Relaxed structures: R-3m Bi(01-15) on Fm-3m BaS(100)

4 cells of Bi(01-15) on 7 of BaS(100), with [3-411] along [01-3]; the film is strained by +4.6% and −1.5% in the plane and −0.6% along its normal. The learned potential PET-MAD placed the film on the substrate, for up to three pairs of terminations. DFT then relaxed up to 6 Å on each side of the interface, with the rest of the substrate held and the rest of the film rigid, and the same atoms of each slab alone.

The interface (Ba42Bi48S42), relaxed in r2SCAN+rVV10:
132
Lattice="4.517 9.034 0 -13.551 4.517 0 0 0 43.2" pbc="T T F"
S 0.002 0.002 6.819
Ba -6.772 2.259 6.813
Ba -2.255 2.259 6.813
S -9.032 4.519 6.819
S -4.515 4.519 6.819
S 0.002 4.519 6.819
Ba -11.289 6.776 6.813
Ba -6.772 6.776 6.813
Ba -2.255 6.776 6.813
Ba 2.262 6.776 6.813
S -9.032 9.036 6.819
S -4.515 9.036 6.819
S 0.002 9.036 6.819
Ba -6.772 11.293 6.813
S -6.774 2.264 9.944
S -2.257 2.264 9.944
S -11.291 6.781 9.944
S -6.774 6.781 9.944
S -2.257 6.781 9.944
S 2.26 6.781 9.944
S -6.774 11.298 9.944
Ba -13.547 4.521 9.953
Ba -9.03 4.521 9.953
Ba -4.513 4.521 9.953
Ba 0.004 4.521 9.953
Ba -9.03 9.038 9.953
Ba -4.513 9.038 9.953
Ba 0.004 9.038 9.953
S 0 0 13.161
Ba -6.776 2.258 13.161
Ba -2.259 2.259 13.161
S -9.034 4.517 13.161
S -4.517 4.517 13.161
S 0 4.517 13.161
Ba -11.292 6.776 13.161
Ba -6.776 6.776 13.161
Ba -2.259 6.775 13.161
Ba 2.258 6.775 13.161
S -9.034 9.034 13.161
S -4.517 9.034 13.161
S 0 9.034 13.161
Ba -6.776 11.293 13.161
Ba 0 0 16.355
S -6.776 2.258 16.355
S -2.259 2.259 16.355
Ba -9.034 4.517 16.355
Ba -4.517 4.517 16.355
Ba 0 4.517 16.355
S -11.292 6.776 16.355
S -6.776 6.776 16.355
S -2.259 6.775 16.355
S 2.258 6.775 16.355
Ba -9.034 9.034 16.355
Ba -4.517 9.034 16.355
Ba 0 9.034 16.355
S -6.776 11.293 16.355
Ba -2.244 2.26 19.545
Ba -11.279 6.768 19.547
Ba -6.759 2.265 19.566
S -13.54 4.514 19.59
S -9.025 4.512 19.6
S -4.502 4.514 19.579
S 0.016 4.514 19.56
Ba -6.766 6.767 19.562
Ba -2.248 6.771 19.556
Ba 2.275 6.773 19.559
S -9.021 9.032 19.561
S -4.503 9.035 19.561
S 0.015 9.035 19.568
Ba -6.756 11.294 19.57
S -6.736 2.273 22.698
S -2.236 2.284 22.66
Ba 0.022 4.553 22.721
S -6.776 6.748 22.676
S -11.301 6.765 22.663
S -2.232 6.768 22.68
S 2.292 6.77 22.697
Ba -8.984 9.05 22.714
Ba -4.455 9.03 22.711
Ba 0.041 9 22.72
S -6.739 11.289 22.715
Ba -9.003 4.498 22.804
Ba -4.499 4.55 22.769
Ba -9.007 13.499 22.766
Bi -1.779 1.744 25.736
Bi -10.802 7.356 25.764
Bi -6.353 8.582 25.834
Bi -1.862 9.718 25.803
Bi -4.486 3.037 26.405
Bi -4.553 11.037 26.427
Bi 0.067 4.158 26.467
Bi -9.035 9.884 26.489
Bi -3.064 6.09 27.499
Bi 1.439 7.236 27.52
Bi -7.589 4.971 27.555
Bi -7.605 12.886 27.578
Bi -1.257 0.474 28.515
Bi -10.255 6.128 28.529
Bi -5.739 7.257 28.476
Bi -1.259 8.379 28.464
Bi -4.351 2.307 29.367
Bi 0.143 3.423 29.428
Bi -8.907 9.092 29.434
Bi -4.366 10.24 29.374
Bi -7.049 3.561 30.18
Bi -2.568 4.703 30.155
Bi 1.935 5.834 30.177
Bi -7.065 11.463 30.207
Bi -9.968 5.137 31.733
Bi -5.451 6.266 31.733
Bi -0.934 7.396 31.733
Bi 3.583 8.525 31.733
Bi 0.862 1.893 32.45
Bi -8.172 7.539 32.45
Bi -3.655 8.668 32.45
Bi 0.862 9.798 32.45
Bi -6.806 2.603 33.652
Bi -2.289 3.733 33.652
Bi 2.228 4.862 33.652
Bi -6.806 10.508 33.652
Bi -9.508 3.812 34.434
Bi -4.991 4.941 34.434
Bi -0.474 6.071 34.434
Bi -9.508 11.717 34.434
Bi -12.603 5.734 35.484
Bi -8.086 6.863 35.484
Bi -3.569 7.992 35.484
Bi 0.948 9.121 35.484
Bi -1.741 2.402 36.32
Bi -10.775 8.049 36.32
Bi -6.258 9.178 36.32
Bi -1.74 10.307 36.32

The strained slab of R-3m Bi(01-15) alone (Bi48), relaxed in r2SCAN+rVV10:
48
Lattice="4.517 9.034 0 -13.551 4.517 0 0 0 24" pbc="T T F"
Bi -1.692 1.767 6.727
Bi -10.726 7.414 6.727
Bi -6.209 8.543 6.727
Bi -1.692 9.672 6.727
Bi -4.379 2.999 7.51
Bi 0.138 4.128 7.51
Bi -8.896 9.774 7.51
Bi -4.379 10.903 7.51
Bi -7.532 4.944 8.495
Bi -3.015 6.073 8.495
Bi 1.502 7.202 8.495
Bi -7.532 12.848 8.495
Bi -1.189 0.472 9.399
Bi -10.223 6.118 9.399
Bi -5.706 7.247 9.399
Bi -1.189 8.377 9.399
Bi -4.3 2.291 10.468
Bi 0.217 3.421 10.468
Bi -8.817 9.067 10.468
Bi -4.3 10.196 10.468
Bi -7.019 3.581 11.151
Bi -2.502 4.71 11.151
Bi 2.015 5.839 11.151
Bi -7.019 11.486 11.151
Bi -9.801 5.152 12.744
Bi -5.284 6.281 12.744
Bi -0.767 7.41 12.744
Bi 3.75 8.54 12.744
Bi -12.522 6.424 13.46
Bi -8.005 7.554 13.46
Bi -3.488 8.683 13.46
Bi 1.029 9.812 13.46
Bi -6.639 2.618 14.663
Bi -2.122 3.747 14.663
Bi 2.395 4.876 14.663
Bi -6.639 10.523 14.663
Bi -9.341 3.826 15.445
Bi -4.824 4.956 15.445
Bi -0.307 6.085 15.445
Bi -9.341 11.731 15.445
Bi -12.436 5.748 16.494
Bi -7.919 6.877 16.494
Bi -3.402 8.007 16.494
Bi 1.115 9.136 16.494
Bi -1.573 2.417 17.331
Bi -10.607 8.063 17.331
Bi -6.09 9.193 17.331
Bi -1.573 10.322 17.331
